Relaxed surfaces of NaTa3N5 (Cmcm)

Miller indices refer to the conventional cell with roughly a = 4.0 Å, b = 10.2 Å, c = 10.3 Å. A slab's termination, or an adsorbate's site, needn't be the most stable one. Unless it was free, the lattice is the bulk crystal's, which may come from another functional.

A (025) slab (60 N, 12 Na and 36 Ta atoms), relaxed in PBEsol with the first 48 atoms held:
108
Lattice="4.0137 0 0 2.0069 27.334 0 0 0 28.2433" pbc="T T F"
Ta 4.014 3.689 12.033
N 2.007 7.396 12.117
N 2.007 4.119 12.208
Na 4.014 17.842 12.231
N 4.014 26.774 12.213
Ta 4.014 10.628 12.602
N 2.007 14.121 12.625
N 4.014 1.711 12.652
N 4.014 22.563 12.727
Ta 4.014 24.601 12.726
Ta 2.007 27.008 12.652
N 2.007 10.154 12.754
Ta 4.014 13.647 12.777
Na 4.014 6.433 13.148
N 2.007 20.156 13.171
N 2.007 24.834 13.165
N 2.007 16.879 13.262
Ta 4.014 20.586 13.346
Ta 2.007 8.381 13.94
N 4.014 12.087 14.024
N 4.014 4.132 14.12
N 4.014 8.811 14.115
Na 2.007 22.534 14.137
Ta 2.007 15.319 14.509
N 4.014 18.812 14.532
Ta 4.014 1.959 14.633
Ta 2.007 4.365 14.559
N 2.007 6.403 14.559
N 2.007 27.255 14.634
N 4.014 14.846 14.661
Ta 2.007 18.339 14.684
N 2.007 2.192 15.072
Na 2.007 11.124 15.055
N 4.014 24.848 15.078
N 4.014 21.571 15.169
Ta 2.007 25.278 15.253
Ta 4.014 13.072 15.847
N 2.007 16.779 15.931
N 2.007 8.824 16.027
N 2.007 13.502 16.022
Na 4.014 27.226 16.044
Ta 4.014 20.011 16.416
N 2.007 23.504 16.439
N 2.007 4.613 16.541
Ta 2.007 6.651 16.54
Ta 4.014 9.057 16.466
N 4.014 11.095 16.466
N 2.007 19.538 16.568
N 4.014 5.881 7.449
N 4.014 2.508 7.602
Ta 2.007 6.026 7.878
Na 4.014 8.283 8.264
Ta 4.014 4.036 8.703
N 2.007 0.507 8.902
Ta 4.014 1.166 8.939
N 2.007 4.41 9.085
N 2.007 7.473 9.211
Na 2.007 24.099 9.259
N 2.007 10.955 9.354
Ta 4.014 11.023 9.821
N 4.014 2.584 10.232
Na 2.007 13.283 10.342
N 2.007 21.882 10.293
Ta 4.014 26.342 10.263
N 2.007 26.601 10.351
N 4.014 24.303 10.522
N 4.014 9.229 10.59
Ta 2.007 5.91 10.678
N 4.014 5.398 10.803
Ta 2.007 8.798 10.786
N 2.007 17.972 10.787
Ta 4.014 22.301 10.811
Ta 2.007 19.879 11.137
N 4.014 12.333 11.25
N 4.014 15.575 11.224
N 4.014 20.178 11.214
Na 2.007 1.769 11.279
Ta 2.007 16.112 11.465
Ta 4.014 23.096 16.56
N 4.014 6.88 16.937
Ta 2.007 2.544 17.017
N 4.014 2.394 17.071
Na 4.014 15.727 17.06
N 2.007 26.236 17.073
Ta 2.007 17.769 17.721
N 4.014 21.504 17.823
Na 4.014 4.748 17.93
N 4.014 18.278 17.946
N 4.014 13.488 17.994
N 2.007 0.948 18.308
N 4.014 24.219 18.326
Ta 4.014 0.291 18.377
N 4.014 9.344 18.353
Ta 4.014 11.22 18.405
N 2.007 15.878 18.416
Ta 2.007 13.657 18.635
Ta 2.007 24.695 18.622
N 2.007 11.669 18.824
Na 2.007 20.593 18.791
Ta 4.014 22.326 19.619
N 2.007 18.366 19.744
N 2.007 26.256 19.687
N 2.007 22.915 19.754
Ta 4.014 18.597 19.973
N 2.007 14.247 20.447
Ta 2.007 16.12 20.356
N 4.014 20.541 20.368
N 4.014 16.73 20.781

A (112) slab (40 N, 8 Na and 24 Ta atoms), relaxed in PBEsol:
72
Lattice="5.4476 0 0 -2.4903 12.7133 0 0 0 27.1182" pbc="T T F"
Na 3.868 3.637 6.692
N 1.756 3.099 7.478
Na -0.032 10.559 7.74
N -0.602 5.526 7.846
N 2.932 0.137 7.988
N 3.073 11.169 8.296
Ta 1.038 4.595 8.434
N 2.057 8.348 8.546
Ta 3.619 6.813 8.613
Ta 2.01 1.583 8.807
Ta 2.059 12.65 9.091
N -0.879 8.413 9.369
N 2.163 5.889 9.567
Ta 2.966 9.819 9.624
N 3.602 1.788 9.912
Ta 0.86 7.653 9.928
N 0.857 3.567 10.019
N 0.754 0.821 10.292
N 1.713 11.414 10.59
Ta -0.431 2.461 11.075
N -1.127 10.475 11.122
N 1.636 8.817 11.316
Ta 1.882 4.905 11.427
N 3.612 3.925 11.533
N 0.284 6.408 11.616
Ta -2.06 12.086 11.822
Na 2.333 1.854 11.981
Na -1.508 8.287 12.065
Ta 0.585 10.651 12.14
N 0.749 3.718 12.587
N 4.873 1.284 12.722
N 2.821 6.182 12.702
Ta -0.896 5.149 12.776
N -0.295 12.314 12.842
Ta 1.282 7.567 13.036
N 2.279 11.344 13.452
N 0.211 9.273 13.666
Ta 3.699 0.336 14.082
Ta 0.429 2.755 14.342
N 2.785 8.303 14.276
N 2.16 1.721 14.417
N 0.107 6.619 14.396
N 4.232 4.185 14.531
Ta 1.905 9.966 14.978
Na 2.648 6.049 15.137
Na -1.45 12.33 15.053
Ta -0.897 8.531 15.296
N 4.697 1.495 15.502
N 1.369 3.979 15.585
Ta 3.098 2.998 15.692
N 0.855 11.8 15.802
Ta -0.036 5.442 16.044
N -1.83 10.142 15.996
N 0.777 9.203 16.528
N -1.221 7.082 16.826
N 4.124 4.336 17.099
Ta 4.12 0.25 17.19
N 1.379 6.115 17.206
Ta -0.476 10.798 17.494
N 2.817 2.014 17.551
N -2.078 12.203 17.749
Ta 0.431 7.967 18.027
Ta 2.971 6.32 18.311
Ta 1.362 1.09 18.506
N 0.433 12.269 18.572
Ta 3.942 3.308 18.684
N -0.583 9.447 18.822
N 2.049 7.766 19.13
N 0.135 2.377 19.272
Na 2.522 10.057 19.378
N 3.225 4.804 19.64
Na 1.112 4.266 20.426

A (012) slab (50 N, 10 Na and 30 Ta atoms), relaxed in PBEsol with the first 30 atoms held:
90
Lattice="4.0137 0 0 0 22.7225 0 0 0 26.3266" pbc="T T F"
Ta 2.007 6.033 11.085
N 0 14.52 11.104
N 0 10.281 11.262
Ta 0 0.687 11.802
N 2.007 0.203 11.914
Na 0 7.907 12.038
Na 0 19.183 11.995
N 2.007 4.166 12.119
Ta 0 3.681 12.23
N 0 16.809 12.77
N 0 12.57 12.929
Ta 2.007 21.058 12.947
N 2.007 6.861 12.985
Ta 0 14.601 13.099
N 2.007 10.134 13.169
Ta 2.007 17.005 13.227
N 0 21.472 13.157
N 0 2.022 13.342
Ta 0 10.548 13.379
N 2.007 19.036 13.398
N 2.007 14.796 13.556
Ta 2.007 5.202 14.096
N 0 4.718 14.208
Na 2.007 0.976 14.289
Na 2.007 12.422 14.332
N 0 8.681 14.413
Ta 2.007 8.196 14.524
N 2.007 21.325 15.064
Ta 0 2.851 15.241
N 2.007 17.085 15.223
Na 0 21.184 7.404
N 2.007 17.831 7.537
Ta 0 17.492 7.854
N 0 3.562 8.207
N 0 7.407 8.176
N 2.007 20.712 8.376
N 2.007 1.162 8.592
N 2.007 9.825 8.553
N 0 12.256 8.637
Ta 2.007 7.898 8.671
Ta 2.007 11.747 8.662
N 0 15.867 8.722
Ta 0 1.722 8.818
Ta 0 5.446 8.777
N 2.007 5.661 8.978
Na 2.007 14.742 9.074
Ta 2.007 19.086 9.41
N 0 18.495 9.557
Na 2.007 3.367 9.785
Ta 2.007 22.031 9.816
N 0 22.453 9.888
N 2.007 12.475 10.535
N 2.007 8.003 10.629
N 0 2.366 10.678
Ta 2.007 10.057 10.723
Ta 0 16.456 10.659
N 0 5.58 10.811
Ta 0 12.46 10.87
N 2.007 16.996 10.918
N 2.007 20.306 11.003
N 0 11.3 15.324
N 0 14.61 15.408
N 2.007 3.304 15.515
Ta 2.007 19.146 15.457
N 2.007 6.518 15.648
Ta 0 21.548 15.604
N 0 0.881 15.697
Ta 2.007 15.149 15.667
N 0 19.13 15.791
N 2.007 9.153 16.439
Na 0 5.516 16.542
Ta 0 9.575 16.511
N 2.007 13.111 16.769
Ta 0 12.52 16.917
N 0 3.223 17.349
Na 0 16.864 17.252
Ta 2.007 3.437 17.55
Ta 2.007 7.162 17.508
N 2.007 15.738 17.605
Ta 0 0.986 17.656
N 0 7.722 17.734
N 2.007 19.35 17.689
Ta 0 19.859 17.665
N 0 21.78 17.774
N 0 10.894 17.951
N 2.007 5.322 18.12
N 2.007 1.476 18.151
Ta 2.007 14.114 18.472
N 0 13.775 18.79
Na 2.007 10.422 18.922

A (101) slab (60 N, 12 Na and 36 Ta atoms), relaxed in PBEsol:
108
Lattice="10.1289 0 0 0 11.0473 0 0 0 26.1183" pbc="T T F"
Na 4.65 1.533 7.285
N 2.59 2.74 7.543
N 5.533 7.465 7.734
Ta 7.307 8.238 7.697
N 9.753 1.85 7.897
N 8.305 6.695 8.114
N 6.861 1.084 8.182
Na 9.738 4.283 8.168
Ta 1.461 1.34 8.348
Ta 3.736 6.675 8.404
Ta 8.713 0.413 8.54
N 2.067 5.57 8.557
N 3.155 11.028 8.691
N 4.688 5.092 8.906
Ta 6.61 5.645 8.864
N 0.438 10.559 8.874
Na 5.063 9.599 9.013
Ta 2.987 3.771 9.101
N 7.582 9.24 9.283
N 7.348 3.903 9.354
Ta 2 9.569 9.447
N 4.583 2.566 9.702
Ta 6.506 1.935 9.839
N 0.507 8.061 9.815
N 3.307 7.772 9.906
N 1.797 2.231 10.025
Ta 8.833 7.436 10.1
Ta 1.459 6.376 10.391
N 8.321 0.751 10.489
Ta 3.709 0.931 10.475
N 9.711 5.711 10.611
N 6.901 6.256 10.637
N 5.522 0.287 10.721
N 2.496 4.573 11.133
Na 5.065 4.419 11.178
Ta 8.095 4.481 11.228
N 2.424 10.115 11.236
Ta 7.111 10.085 11.203
Na 10.059 10.133 11.247
N 5.502 8.946 11.635
N 9.664 3.343 11.729
N 6.952 2.861 11.839
N 8.385 8.445 11.816
Ta 1.404 2.644 11.982
Ta 3.649 8.177 11.97
Ta 8.675 1.671 12.314
Ta 6.455 7.339 12.33
N 3.216 1.424 12.418
N 1.78 6.975 12.382
N 4.605 6.5 12.518
N 0.437 1.032 12.615
Ta 2.997 5.332 12.928
Na 0.038 5.326 13.041
N 7.547 10.894 13.038
N 7.646 5.257 13.08
Na 5.026 10.826 13.077
Ta 2.068 10.82 13.19
N 4.628 4.072 13.503
N 0.459 9.651 13.6
N 1.848 3.68 13.7
N 3.284 9.176 13.737
Ta 6.518 3.433 13.804
Ta 8.738 8.813 13.788
Ta 3.66 2.46 14.137
Ta 1.416 7.974 14.148
N 8.241 2.243 14.28
N 6.809 7.706 14.303
N 5.529 1.761 14.39
N 9.691 7.205 14.484
Ta 7.098 0.623 14.891
Na -0.001 0.685 14.94
N 2.64 6.036 14.882
Na 5.134 6.018 14.871
Ta 8.082 6.066 14.915
N 2.568 0.531 14.985
N 9.671 4.817 15.397
N 8.292 9.896 15.482
N 5.482 10.44 15.507
Ta 1.356 4.173 15.644
N 6.872 4.353 15.63
Ta 3.605 9.776 15.728
Ta 6.361 8.715 16.018
N 3.268 2.873 16.094
N 1.758 8.38 16.212
Ta 8.688 3.169 16.279
N 4.558 8.091 16.304
N 0.482 2.538 16.417
Ta 3.064 6.583 16.672
N 7.845 1.201 16.765
N 7.612 6.911 16.835
Ta 2.078 1.333 17.018
Na 0.002 6.553 17.105
N 0.376 0.012 17.213
N 4.627 5.592 17.244
Ta 8.584 10.507 17.255
N 1.909 5.123 17.427
Ta 6.48 4.691 17.578
N 2.998 10.581 17.562
Ta 1.328 9.476 17.715
Ta 3.604 3.764 17.771
N 8.332 4.02 17.937
Na 5.455 0.821 17.95
N 6.889 9.457 18.005
N 5.44 3.254 18.221
Ta 7.887 7.913 18.422
N 9.66 8.687 18.385
N 2.475 2.364 18.576
Na 0.415 3.571 18.833
